Relaxed structures from a DFT study of these cases:
- a single Co adatom on Cu(111)
- a 2-atom Co cluster on Cu(111)
- a 3-atom Co cluster on Cu(111)
- a 4-atom Co cluster on Cu(111)
- a 5-atom Co cluster on Cu(111)
- a 6-atom Co cluster on Cu(111)

They can include metastable forms and reference structures, such as a clean host or a free molecule. Learned potentials proposed many of the starting structures, and made any amorphous part.

A slab (CoCu64, net moment 2.1 μB), relaxed in r2SCAN+rVV10 with the first 32 atoms held:
65
Lattice="10.0709 0 0 5.0354 8.7217 0 0 0 24.7" pbc="T T F"
Cu 1.259 0.727 2
Cu 3.777 0.727 2
Cu 6.294 0.727 2
Cu 8.812 0.727 2
Cu 2.518 2.907 2
Cu 5.035 2.907 2
Cu 7.553 2.907 2
Cu 10.071 2.907 2
Cu 3.777 5.088 2
Cu 6.294 5.088 2
Cu 8.812 5.088 2
Cu 11.33 5.088 2
Cu 5.035 7.268 2
Cu 7.553 7.268 2
Cu 10.071 7.268 2
Cu 12.589 7.268 2
Cu 2.518 1.454 4.056
Cu 5.035 1.454 4.056
Cu 7.553 1.454 4.056
Cu 10.071 1.454 4.056
Cu 3.777 3.634 4.056
Cu 6.294 3.634 4.056
Cu 8.812 3.634 4.056
Cu 11.33 3.634 4.056
Cu 5.035 5.814 4.056
Cu 7.553 5.814 4.056
Cu 10.071 5.814 4.056
Cu 12.589 5.814 4.056
Cu 6.294 7.995 4.056
Cu 8.812 7.995 4.056
Cu 11.33 7.995 4.056
Cu 13.848 7.995 4.056
Cu 0.014 0.008 6.077
Cu 2.527 0.009 6.098
Cu 5.054 0.009 6.098
Cu 7.567 0.007 6.076
Cu 1.272 2.184 6.098
Cu 3.791 2.188 6.091
Cu 6.31 2.183 6.098
Cu 8.826 2.188 6.083
Cu 2.535 4.372 6.098
Cu 5.047 4.372 6.098
Cu 7.566 4.367 6.085
Cu 10.086 4.367 6.085
Cu 3.79 6.548 6.076
Cu 6.309 6.549 6.082
Cu 8.826 6.55 6.085
Cu 11.343 6.548 6.082
Cu 1.262 0.728 8.149
Cu 3.791 0.738 8.123
Cu 6.319 0.729 8.149
Cu 8.826 0.772 8.105
Cu 2.534 2.914 8.124
Cu 5.048 2.914 8.123
Cu 7.565 2.923 8.119
Cu 10.088 2.923 8.119
Cu 3.791 5.109 8.15
Cu 6.315 5.089 8.119
Cu 8.827 5.096 8.116
Cu 11.338 5.089 8.119
Cu 5.084 7.257 8.102
Cu 7.577 7.274 8.119
Cu 10.076 7.274 8.119
Cu 12.568 7.257 8.102
Co 13.861 7.997 9.942

A slab (CoCu64, net moment 2.1 μB), relaxed in r2SCAN+rVV10 with the first 32 atoms held:
65
Lattice="10.0709 0 0 5.0354 8.7217 0 0 0 24.7" pbc="T T F"
Cu 1.259 0.727 2
Cu 3.777 0.727 2
Cu 6.294 0.727 2
Cu 8.812 0.727 2
Cu 2.518 2.907 2
Cu 5.035 2.907 2
Cu 7.553 2.907 2
Cu 10.071 2.907 2
Cu 3.777 5.088 2
Cu 6.294 5.088 2
Cu 8.812 5.088 2
Cu 11.33 5.088 2
Cu 5.035 7.268 2
Cu 7.553 7.268 2
Cu 10.071 7.268 2
Cu 12.589 7.268 2
Cu 2.518 1.454 4.056
Cu 5.035 1.454 4.056
Cu 7.553 1.454 4.056
Cu 10.071 1.454 4.056
Cu 3.777 3.634 4.056
Cu 6.294 3.634 4.056
Cu 8.812 3.634 4.056
Cu 11.33 3.634 4.056
Cu 5.035 5.814 4.056
Cu 7.553 5.814 4.056
Cu 10.071 5.814 4.056
Cu 12.589 5.814 4.056
Cu 6.294 7.995 4.056
Cu 8.812 7.995 4.056
Cu 11.33 7.995 4.056
Cu 13.848 7.995 4.056
Cu 2.519 -0.001 6.085
Cu 1.258 2.18 6.086
Cu 3.775 2.175 6.095
Cu 6.291 2.18 6.086
Cu 8.81 2.182 6.09
Cu 5.037 4.362 6.095
Cu 7.55 4.363 6.085
Cu 10.071 4.363 6.085
Cu 12.584 4.362 6.094
Cu 3.775 6.539 6.086
Cu 6.294 6.538 6.085
Cu 8.81 6.54 6.066
Cu 11.326 6.538 6.086
Cu 5.036 8.72 6.09
Cu 10.066 8.72 6.086
Cu 12.585 8.72 6.09
Cu 1.252 0.733 8.117
Cu 3.774 0.715 8.145
Cu 6.296 0.732 8.117
Cu 8.809 0.725 8.121
Cu 2.516 2.906 8.12
Cu 5.032 2.906 8.12
Cu 7.546 2.899 8.117
Cu 10.073 2.899 8.117
Cu 8.81 5.048 8.104
Cu 3.774 5.085 8.119
Cu 6.301 5.092 8.145
Cu 11.319 5.091 8.145
Cu 5.024 7.267 8.117
Cu 7.516 7.287 8.102
Cu 10.101 7.285 8.105
Cu 12.594 7.266 8.117
Co 8.804 6.54 9.944

A slab (CoCu64, net moment 2.1 μB), relaxed in RPBE with the first 32 atoms held:
65
Lattice="10.3891 0 0 5.1946 8.9972 0 0 0 25.4805" pbc="T T F"
Cu 1.299 0.75 2.063
Cu 3.896 0.75 2.063
Cu 6.493 0.75 2.063
Cu 9.091 0.75 2.063
Cu 2.598 2.999 2.063
Cu 5.194 2.999 2.063
Cu 7.792 2.999 2.063
Cu 10.389 2.999 2.063
Cu 3.896 5.249 2.063
Cu 6.493 5.249 2.063
Cu 9.091 5.249 2.063
Cu 11.688 5.249 2.063
Cu 5.194 7.498 2.063
Cu 7.792 7.498 2.063
Cu 10.389 7.498 2.063
Cu 12.987 7.498 2.063
Cu 2.598 1.5 4.184
Cu 5.194 1.5 4.184
Cu 7.792 1.5 4.184
Cu 10.389 1.5 4.184
Cu 3.896 3.749 4.184
Cu 6.493 3.749 4.184
Cu 9.091 3.749 4.184
Cu 11.688 3.749 4.184
Cu 5.194 5.998 4.184
Cu 7.792 5.998 4.184
Cu 10.389 5.998 4.184
Cu 12.987 5.998 4.184
Cu 6.493 8.248 4.184
Cu 9.091 8.248 4.184
Cu 11.688 8.248 4.184
Cu 14.286 8.248 4.184
Cu 2.591 0.001 6.283
Cu 5.198 0.001 6.283
Cu 1.296 2.244 6.283
Cu 3.894 2.249 6.277
Cu 6.492 2.243 6.283
Cu 9.089 2.245 6.271
Cu 2.599 4.501 6.283
Cu 5.189 4.501 6.283
Cu 7.789 4.497 6.268
Cu 10.388 4.497 6.269
Cu 6.488 6.749 6.27
Cu 9.089 6.748 6.268
Cu 11.689 6.749 6.27
Cu 14.283 6.748 6.264
Cu 12.986 8.996 6.264
Cu 15.581 8.996 6.264
Cu 1.286 0.743 8.396
Cu 6.502 0.743 8.396
Cu 3.894 0.752 8.369
Cu 9.089 0.788 8.361
Cu 2.598 2.997 8.369
Cu 5.19 2.997 8.369
Cu 7.787 3.008 8.363
Cu 10.391 3.008 8.363
Cu 6.499 5.24 8.363
Cu 9.089 5.247 8.361
Cu 11.679 5.24 8.363
Cu 3.894 5.261 8.397
Cu 5.228 7.477 8.36
Cu 7.801 7.495 8.362
Cu 10.377 7.495 8.362
Cu 12.95 7.477 8.36
Co 14.284 8.244 10.226

A slab (Co2Cu64, net moment 4.2 μB), relaxed in r2SCAN+rVV10 with the first 32 atoms held:
66
Lattice="10.0709 0 0 5.0354 8.7217 0 0 0 24.7" pbc="T T F"
Cu 1.259 0.727 2
Cu 3.777 0.727 2
Cu 6.294 0.727 2
Cu 8.812 0.727 2
Cu 2.518 2.907 2
Cu 5.035 2.907 2
Cu 7.553 2.907 2
Cu 10.071 2.907 2
Cu 3.777 5.088 2
Cu 6.294 5.088 2
Cu 8.812 5.088 2
Cu 11.33 5.088 2
Cu 5.035 7.268 2
Cu 7.553 7.268 2
Cu 10.071 7.268 2
Cu 12.589 7.268 2
Cu 2.518 1.454 4.056
Cu 5.035 1.454 4.056
Cu 7.553 1.454 4.056
Cu 10.071 1.454 4.056
Cu 3.777 3.634 4.056
Cu 6.294 3.634 4.056
Cu 8.812 3.634 4.056
Cu 11.33 3.634 4.056
Cu 5.035 5.814 4.056
Cu 7.553 5.814 4.056
Cu 10.071 5.814 4.056
Cu 12.589 5.814 4.056
Cu 6.294 7.995 4.056
Cu 8.812 7.995 4.056
Cu 11.33 7.995 4.056
Cu 13.848 7.995 4.056
Cu 0.005 0.003 6.09
Cu 2.512 0.006 6.097
Cu 5.037 -0.001 6.082
Cu 1.257 2.177 6.073
Cu 3.78 2.179 6.082
Cu 6.298 2.181 6.092
Cu 8.809 2.181 6.073
Cu 5.03 4.362 6.098
Cu 7.556 4.357 6.104
Cu 10.07 4.37 6.071
Cu 12.584 4.36 6.088
Cu 3.778 6.54 6.104
Cu 6.291 6.543 6.097
Cu 8.809 6.543 6.091
Cu 11.33 6.542 6.084
Cu 12.587 8.717 6.077
Cu 3.791 0.715 8.113
Cu 6.293 0.723 8.119
Cu 8.785 0.703 8.097
Cu 2.556 2.878 8.097
Cu 5.048 2.903 8.122
Cu 7.55 2.9 8.148
Cu 10.034 2.948 8.057
Cu 6.285 5.088 8.124
Cu 8.803 5.105 8.135
Cu 11.321 5.119 8.127
Cu 5.031 7.268 8.145
Cu 7.551 7.264 8.123
Cu 10.068 7.276 8.115
Cu 12.582 7.268 8.122
Cu 1.273 0.712 8.159
Cu 3.758 5.078 8.152
Co 9.995 1.587 9.992
Co 11.357 3.524 9.987

A slab (Co2Cu64, net moment 4.2 μB), relaxed in r2SCAN+rVV10 with the first 32 atoms held:
66
Lattice="10.0709 0 0 5.0354 8.7217 0 0 0 24.7" pbc="T T F"
Cu 1.259 0.727 2
Cu 3.777 0.727 2
Cu 6.294 0.727 2
Cu 8.812 0.727 2
Cu 2.518 2.907 2
Cu 5.035 2.907 2
Cu 7.553 2.907 2
Cu 10.071 2.907 2
Cu 3.777 5.088 2
Cu 6.294 5.088 2
Cu 8.812 5.088 2
Cu 11.33 5.088 2
Cu 5.035 7.268 2
Cu 7.553 7.268 2
Cu 10.071 7.268 2
Cu 12.589 7.268 2
Cu 2.518 1.454 4.056
Cu 5.035 1.454 4.056
Cu 7.553 1.454 4.056
Cu 10.071 1.454 4.056
Cu 3.777 3.634 4.056
Cu 6.294 3.634 4.056
Cu 8.812 3.634 4.056
Cu 11.33 3.634 4.056
Cu 5.035 5.814 4.056
Cu 7.553 5.814 4.056
Cu 10.071 5.814 4.056
Cu 12.589 5.814 4.056
Cu 6.294 7.995 4.056
Cu 8.812 7.995 4.056
Cu 11.33 7.995 4.056
Cu 13.848 7.995 4.056
Cu 0.011 0.021 6.062
Cu 2.531 0.002 6.088
Cu 5.051 0.009 6.099
Cu 7.579 0.015 6.101
Cu 1.278 2.199 6.078
Cu 3.79 2.188 6.098
Cu 6.305 2.189 6.097
Cu 8.829 2.167 6.118
Cu 2.536 4.378 6.098
Cu 5.041 4.382 6.115
Cu 7.564 4.358 6.097
Cu 10.082 4.363 6.087
Cu 3.781 6.544 6.056
Cu 6.329 6.536 6.053
Cu 8.822 6.546 6.09
Cu 11.327 6.545 6.068
Cu 5.09 7.243 7.972
Cu 3.788 0.736 8.142
Cu 6.313 0.732 8.133
Cu 1.291 0.794 8.087
Cu 2.541 2.938 8.12
Cu 5.05 2.917 8.126
Cu 7.573 2.895 8.13
Cu 10.081 2.916 8.122
Cu 6.317 5.086 8.149
Cu 8.825 5.085 8.119
Cu 11.328 5.091 8.126
Cu 7.584 7.269 8.149
Cu 10.069 7.271 8.118
Cu 12.537 7.261 8.068
Cu 8.852 0.673 8.248
Cu 3.775 5.121 8.194
Co 13.97 7.209 9.961
Co 6.09 8.073 9.964

A slab (Co2Cu64, net moment 4 μB), relaxed in RPBE with the first 32 atoms held:
66
Lattice="10.3891 0 0 5.1946 8.9972 0 0 0 25.4805" pbc="T T F"
Cu 1.299 0.75 2.063
Cu 3.896 0.75 2.063
Cu 6.493 0.75 2.063
Cu 9.091 0.75 2.063
Cu 2.598 2.999 2.063
Cu 5.194 2.999 2.063
Cu 7.792 2.999 2.063
Cu 10.389 2.999 2.063
Cu 3.896 5.249 2.063
Cu 6.493 5.249 2.063
Cu 9.091 5.249 2.063
Cu 11.688 5.249 2.063
Cu 5.194 7.498 2.063
Cu 7.792 7.498 2.063
Cu 10.389 7.498 2.063
Cu 12.987 7.498 2.063
Cu 2.598 1.5 4.184
Cu 5.194 1.5 4.184
Cu 7.792 1.5 4.184
Cu 10.389 1.5 4.184
Cu 3.896 3.749 4.184
Cu 6.493 3.749 4.184
Cu 9.091 3.749 4.184
Cu 11.688 3.749 4.184
Cu 5.194 5.998 4.184
Cu 7.792 5.998 4.184
Cu 10.389 5.998 4.184
Cu 12.987 5.998 4.184
Cu 6.493 8.248 4.184
Cu 9.091 8.248 4.184
Cu 11.688 8.248 4.184
Cu 14.286 8.248 4.184
Cu 1.312 2.239 6.244
Cu 9.073 2.235 6.227
Cu 10.39 4.533 6.229
Cu 0.018 0.014 6.295
Cu 2.574 0.018 6.314
Cu 3.91 2.247 6.262
Cu 6.507 2.244 6.288
Cu 5.198 4.496 6.281
Cu 7.801 4.481 6.302
Cu 12.981 4.5 6.279
Cu 3.901 6.75 6.281
Cu 6.495 6.747 6.281
Cu 11.684 6.736 6.288
Cu 9.077 6.753 6.283
Cu 10.381 8.995 6.274
Cu 12.979 8.98 6.259
Cu 10.358 3.056 8.164
Cu 9.05 0.685 8.331
Cu 2.673 2.991 8.339
Cu 3.891 0.747 8.374
Cu 6.483 0.729 8.371
Cu 5.231 2.994 8.361
Cu 3.912 5.247 8.376
Cu 6.504 5.248 8.371
Cu 9.088 5.266 8.393
Cu 5.204 7.504 8.373
Cu 7.777 7.52 8.378
Cu 10.383 7.491 8.366
Cu 12.973 7.467 8.362
Cu 7.818 2.968 8.466
Cu 11.698 5.218 8.454
Cu 1.242 0.844 8.584
Co 9.666 2.083 10.223
Co 11.544 3.207 10.227

A slab (Co3Cu64, net moment 6.7 μB), relaxed in r2SCAN+rVV10 with the first 32 atoms held:
67
Lattice="10.0709 0 0 5.0354 8.7217 0 0 0 24.7" pbc="T T F"
Cu 1.259 0.727 2
Cu 3.777 0.727 2
Cu 6.294 0.727 2
Cu 8.812 0.727 2
Cu 2.518 2.907 2
Cu 5.035 2.907 2
Cu 7.553 2.907 2
Cu 10.071 2.907 2
Cu 3.777 5.088 2
Cu 6.294 5.088 2
Cu 8.812 5.088 2
Cu 11.33 5.088 2
Cu 5.035 7.268 2
Cu 7.553 7.268 2
Cu 10.071 7.268 2
Cu 12.589 7.268 2
Cu 2.518 1.454 4.056
Cu 5.035 1.454 4.056
Cu 7.553 1.454 4.056
Cu 10.071 1.454 4.056
Cu 3.777 3.634 4.056
Cu 6.294 3.634 4.056
Cu 8.812 3.634 4.056
Cu 11.33 3.634 4.056
Cu 5.035 5.814 4.056
Cu 7.553 5.814 4.056
Cu 10.071 5.814 4.056
Cu 12.589 5.814 4.056
Cu 6.294 7.995 4.056
Cu 8.812 7.995 4.056
Cu 11.33 7.995 4.056
Cu 13.848 7.995 4.056
Cu 2.508 0.02 6.065
Cu 7.557 0.003 6.106
Cu 3.777 2.18 6.088
Cu 6.282 2.162 6.065
Cu 8.829 2.184 6.096
Cu 11.32 2.197 6.111
Cu 2.54 4.359 6.066
Cu 5.055 4.361 6.111
Cu 7.543 4.36 6.067
Cu 10.077 4.353 6.067
Cu 6.289 6.525 6.096
Cu 13.844 6.543 6.107
Cu 8.816 6.551 6.067
Cu 11.318 6.554 6.096
Cu 5.036 8.718 6.107
Cu 10.061 8.704 6.11
Cu 7.502 2.845 8.048
Cu 8.812 5.088 8.013
Cu 11.409 5.074 8.048
Cu 7.526 7.344 8.048
Cu 3.769 0.736 8.123
Cu 6.275 0.701 8.128
Cu 1.246 0.757 8.128
Cu 2.53 2.909 8.123
Cu 5.031 2.896 8.123
Cu 3.809 5.084 8.128
Cu 8.811 0.734 8.15
Cu 10.066 2.935 8.241
Cu 6.321 5.078 8.241
Cu 5.043 7.266 8.15
Cu 10.05 7.25 8.241
Cu 12.584 7.263 8.15
Co 8.379 3.786 10.021
Co 10.155 5.364 10.021
Co 7.9 6.113 10.021

A slab (Co3Cu64, net moment 6.5 μB), relaxed in r2SCAN+rVV10 with the first 32 atoms held:
67
Lattice="10.0709 0 0 5.0354 8.7217 0 0 0 24.7" pbc="T T F"
Cu 1.259 0.727 2
Cu 3.777 0.727 2
Cu 6.294 0.727 2
Cu 8.812 0.727 2
Cu 2.518 2.907 2
Cu 5.035 2.907 2
Cu 7.553 2.907 2
Cu 10.071 2.907 2
Cu 3.777 5.088 2
Cu 6.294 5.088 2
Cu 8.812 5.088 2
Cu 11.33 5.088 2
Cu 5.035 7.268 2
Cu 7.553 7.268 2
Cu 10.071 7.268 2
Cu 12.589 7.268 2
Cu 2.518 1.454 4.056
Cu 5.035 1.454 4.056
Cu 7.553 1.454 4.056
Cu 10.071 1.454 4.056
Cu 3.777 3.634 4.056
Cu 6.294 3.634 4.056
Cu 8.812 3.634 4.056
Cu 11.33 3.634 4.056
Cu 5.035 5.814 4.056
Cu 7.553 5.814 4.056
Cu 10.071 5.814 4.056
Cu 12.589 5.814 4.056
Cu 6.294 7.995 4.056
Cu 8.812 7.995 4.056
Cu 11.33 7.995 4.056
Cu 13.848 7.995 4.056
Cu 0.004 0.001 6.075
Cu 5.036 0.002 6.1
Cu 3.774 2.179 6.105
Cu 6.3 2.177 6.106
Cu 8.816 2.183 6.085
Cu 11.331 2.187 6.081
Cu 2.521 4.363 6.098
Cu 5.036 4.365 6.105
Cu 7.552 4.358 6.1
Cu 10.07 4.362 6.083
Cu 6.298 6.539 6.08
Cu 8.813 6.539 6.082
Cu 11.323 6.539 6.077
Cu 13.845 6.54 6.077
Cu 7.555 8.72 6.087
Cu 12.585 8.72 6.075
Cu 3.784 0.723 8.145
Cu 8.765 0.729 8.08
Cu 1.307 0.769 8.099
Cu 2.525 2.927 8.142
Cu 5.04 2.908 8.124
Cu 10.08 2.937 8.131
Cu 6.308 5.08 8.147
Cu 8.818 5.088 8.124
Cu 11.325 5.094 8.118
Cu 5.029 7.218 8.081
Cu 12.55 7.249 8.103
Cu 7.576 7.251 8.124
Cu 10.066 7.262 8.122
Cu 6.288 0.718 8.153
Cu 7.566 2.908 8.153
Cu 3.77 5.092 8.151
Co 9.992 1.306 10.02
Co 6.178 7.997 10.009
Co 13.81 7.964 10.051

A slab (Co3Cu64, net moment 6.9 μB), relaxed in r2SCAN+rVV10 with the first 32 atoms held:
67
Lattice="10.0709 0 0 5.0354 8.7217 0 0 0 24.7" pbc="T T F"
Cu 1.259 0.727 2
Cu 3.777 0.727 2
Cu 6.294 0.727 2
Cu 8.812 0.727 2
Cu 2.518 2.907 2
Cu 5.035 2.907 2
Cu 7.553 2.907 2
Cu 10.071 2.907 2
Cu 3.777 5.088 2
Cu 6.294 5.088 2
Cu 8.812 5.088 2
Cu 11.33 5.088 2
Cu 5.035 7.268 2
Cu 7.553 7.268 2
Cu 10.071 7.268 2
Cu 12.589 7.268 2
Cu 2.518 1.454 4.056
Cu 5.035 1.454 4.056
Cu 7.553 1.454 4.056
Cu 10.071 1.454 4.056
Cu 3.777 3.634 4.056
Cu 6.294 3.634 4.056
Cu 8.812 3.634 4.056
Cu 11.33 3.634 4.056
Cu 5.035 5.814 4.056
Cu 7.553 5.814 4.056
Cu 10.071 5.814 4.056
Cu 12.589 5.814 4.056
Cu 6.294 7.995 4.056
Cu 8.812 7.995 4.056
Cu 11.33 7.995 4.056
Cu 13.848 7.995 4.056
Cu 0.011 0.011 6.082
Cu 2.531 0.005 6.091
Cu 5.049 0.005 6.086
Cu 7.567 0.012 6.064
Cu 1.272 2.19 6.09
Cu 3.793 2.189 6.095
Cu 6.309 2.192 6.085
Cu 8.823 2.184 6.093
Cu 2.535 4.373 6.095
Cu 5.049 4.373 6.095
Cu 7.561 4.361 6.105
Cu 10.084 4.365 6.092
Cu 3.793 6.548 6.066
Cu 6.313 6.544 6.08
Cu 8.827 6.545 6.091
Cu 11.335 6.544 6.078
Cu 1.284 0.741 8.115
Cu 3.791 0.736 8.124
Cu 8.839 0.732 8.139
Cu 6.289 0.75 8.109
Cu 2.533 2.914 8.122
Cu 5.05 2.917 8.125
Cu 10.086 2.912 8.122
Cu 3.793 5.086 8.148
Cu 6.304 5.098 8.15
Cu 8.824 5.09 8.121
Cu 11.34 5.086 8.133
Cu 5.093 7.283 8.094
Cu 7.581 7.275 8.119
Cu 10.081 7.279 8.135
Cu 12.575 7.261 8.055
Cu 7.567 2.899 8.153
Co 13.852 6.724 10.028
Co 12.552 8.682 10.063
Co 12.756 7.396 11.934

A slab (Co3Cu64, net moment 6.1 μB), relaxed in RPBE with the first 32 atoms held:
67
Lattice="10.3891 0 0 5.1946 8.9972 0 0 0 25.4805" pbc="T T F"
Cu 1.299 0.75 2.063
Cu 3.896 0.75 2.063
Cu 6.493 0.75 2.063
Cu 9.091 0.75 2.063
Cu 2.598 2.999 2.063
Cu 5.194 2.999 2.063
Cu 7.792 2.999 2.063
Cu 10.389 2.999 2.063
Cu 3.896 5.249 2.063
Cu 6.493 5.249 2.063
Cu 9.091 5.249 2.063
Cu 11.688 5.249 2.063
Cu 5.194 7.498 2.063
Cu 7.792 7.498 2.063
Cu 10.389 7.498 2.063
Cu 12.987 7.498 2.063
Cu 2.598 1.5 4.184
Cu 5.194 1.5 4.184
Cu 7.792 1.5 4.184
Cu 10.389 1.5 4.184
Cu 3.896 3.749 4.184
Cu 6.493 3.749 4.184
Cu 9.091 3.749 4.184
Cu 11.688 3.749 4.184
Cu 5.194 5.998 4.184
Cu 7.792 5.998 4.184
Cu 10.389 5.998 4.184
Cu 12.987 5.998 4.184
Cu 6.493 8.248 4.184
Cu 9.091 8.248 4.184
Cu 11.688 8.248 4.184
Cu 14.286 8.248 4.184
Cu 7.776 4.49 6.243
Cu 10.405 4.489 6.242
Cu 9.091 6.766 6.242
Cu 2.583 0.025 6.25
Cu 7.793 0.004 6.287
Cu 3.896 2.249 6.281
Cu 6.478 2.225 6.25
Cu 9.113 2.259 6.288
Cu 11.672 2.275 6.308
Cu 2.626 4.498 6.251
Cu 5.225 4.5 6.308
Cu 6.49 6.723 6.288
Cu 14.281 6.747 6.287
Cu 11.668 6.763 6.288
Cu 5.197 8.995 6.287
Cu 10.375 8.971 6.308
Cu 9.091 5.248 8.196
Cu 7.736 2.92 8.295
Cu 11.785 5.24 8.295
Cu 7.751 7.586 8.295
Cu 6.467 0.706 8.372
Cu 1.274 0.795 8.372
Cu 3.886 0.754 8.379
Cu 9.088 0.752 8.382
Cu 2.606 3.006 8.379
Cu 5.196 2.989 8.379
Cu 3.947 5.247 8.372
Cu 5.197 7.498 8.382
Cu 12.986 7.495 8.382
Cu 10.356 3.06 8.58
Cu 6.562 5.247 8.579
Cu 10.353 7.439 8.579
Co 8.451 4.099 10.281
Co 10.406 5.268 10.281
Co 8.416 6.377 10.281

A slab (Co3Cu64, net moment 6 μB), relaxed in RPBE with the first 32 atoms held:
67
Lattice="10.3891 0 0 5.1946 8.9972 0 0 0 25.4805" pbc="T T F"
Cu 1.299 0.75 2.063
Cu 3.896 0.75 2.063
Cu 6.493 0.75 2.063
Cu 9.091 0.75 2.063
Cu 2.598 2.999 2.063
Cu 5.194 2.999 2.063
Cu 7.792 2.999 2.063
Cu 10.389 2.999 2.063
Cu 3.896 5.249 2.063
Cu 6.493 5.249 2.063
Cu 9.091 5.249 2.063
Cu 11.688 5.249 2.063
Cu 5.194 7.498 2.063
Cu 7.792 7.498 2.063
Cu 10.389 7.498 2.063
Cu 12.987 7.498 2.063
Cu 2.598 1.5 4.184
Cu 5.194 1.5 4.184
Cu 7.792 1.5 4.184
Cu 10.389 1.5 4.184
Cu 3.896 3.749 4.184
Cu 6.493 3.749 4.184
Cu 9.091 3.749 4.184
Cu 11.688 3.749 4.184
Cu 5.194 5.998 4.184
Cu 7.792 5.998 4.184
Cu 10.389 5.998 4.184
Cu 12.987 5.998 4.184
Cu 6.493 8.248 4.184
Cu 9.091 8.248 4.184
Cu 11.688 8.248 4.184
Cu 14.286 8.248 4.184
Cu 2.594 0.001 6.279
Cu 5.199 0.002 6.279
Cu 1.298 2.246 6.28
Cu 6.497 2.245 6.282
Cu 3.898 2.25 6.282
Cu 9.091 2.259 6.261
Cu 2.602 4.502 6.281
Cu 5.193 4.503 6.282
Cu 7.789 4.497 6.281
Cu 10.395 4.497 6.278
Cu 6.502 6.744 6.262
Cu 11.688 6.748 6.271
Cu 9.092 6.753 6.277
Cu 14.284 6.752 6.267
Cu 5.194 8.996 6.263
Cu 12.989 8.994 6.266
Cu 9.092 0.821 8.323
Cu 5.256 7.462 8.327
Cu 1.318 0.76 8.407
Cu 3.898 0.753 8.369
Cu 6.478 0.757 8.408
Cu 2.602 2.998 8.37
Cu 5.194 2.998 8.372
Cu 7.784 3.009 8.389
Cu 10.401 3.01 8.385
Cu 3.897 5.233 8.41
Cu 6.5 5.236 8.387
Cu 9.092 5.248 8.36
Cu 11.685 5.236 8.379
Cu 7.807 7.501 8.383
Cu 10.377 7.5 8.379
Cu 12.937 7.469 8.358
Co 14.324 6.937 10.329
Co 13.164 8.95 10.327
Co 15.421 8.908 10.322

A slab (Co4Cu64, net moment 8.6 μB), relaxed in r2SCAN+rVV10 with the first 32 atoms held:
68
Lattice="10.0709 0 0 5.0354 8.7217 0 0 0 24.7" pbc="T T F"
Cu 1.259 0.727 2
Cu 3.777 0.727 2
Cu 6.294 0.727 2
Cu 8.812 0.727 2
Cu 2.518 2.907 2
Cu 5.035 2.907 2
Cu 7.553 2.907 2
Cu 10.071 2.907 2
Cu 3.777 5.088 2
Cu 6.294 5.088 2
Cu 8.812 5.088 2
Cu 11.33 5.088 2
Cu 5.035 7.268 2
Cu 7.553 7.268 2
Cu 10.071 7.268 2
Cu 12.589 7.268 2
Cu 2.518 1.454 4.056
Cu 5.035 1.454 4.056
Cu 7.553 1.454 4.056
Cu 10.071 1.454 4.056
Cu 3.777 3.634 4.056
Cu 6.294 3.634 4.056
Cu 8.812 3.634 4.056
Cu 11.33 3.634 4.056
Cu 5.035 5.814 4.056
Cu 7.553 5.814 4.056
Cu 10.071 5.814 4.056
Cu 12.589 5.814 4.056
Cu 6.294 7.995 4.056
Cu 8.812 7.995 4.056
Cu 11.33 7.995 4.056
Cu 13.848 7.995 4.056
Cu 5.035 0.009 6.073
Cu 10.068 0.002 6.102
Cu 1.263 2.181 6.114
Cu 3.78 2.183 6.082
Cu 6.3 2.188 6.078
Cu 8.811 2.177 6.113
Cu 2.522 4.355 6.091
Cu 5.039 4.361 6.085
Cu 7.561 4.365 6.105
Cu 10.067 4.364 6.099
Cu 6.29 6.54 6.087
Cu 8.806 6.537 6.073
Cu 11.342 6.535 6.067
Cu 13.845 6.54 6.094
Cu 7.548 8.721 6.08
Cu 12.586 8.716 6.099
Cu 10.081 7.256 8.029
Cu 1.239 0.721 8.149
Cu 3.715 0.738 8.097
Cu 6.328 0.778 8.107
Cu 5.047 2.931 8.128
Cu 3.791 5.082 8.122
Cu 6.289 5.091 8.125
Cu 11.366 5.055 8.118
Cu 5.032 7.264 8.128
Cu 7.521 7.257 8.124
Cu 8.807 0.719 8.156
Cu 2.535 2.904 8.158
Cu 7.558 2.925 8.151
Cu 10.072 2.917 8.152
Cu 8.802 5.093 8.18
Cu 12.608 7.248 8.168
Co 4.922 1.37 10.052
Co 10.201 5.938 10.054
Co 8.851 7.939 10.085
Co 11.195 8.065 10.07
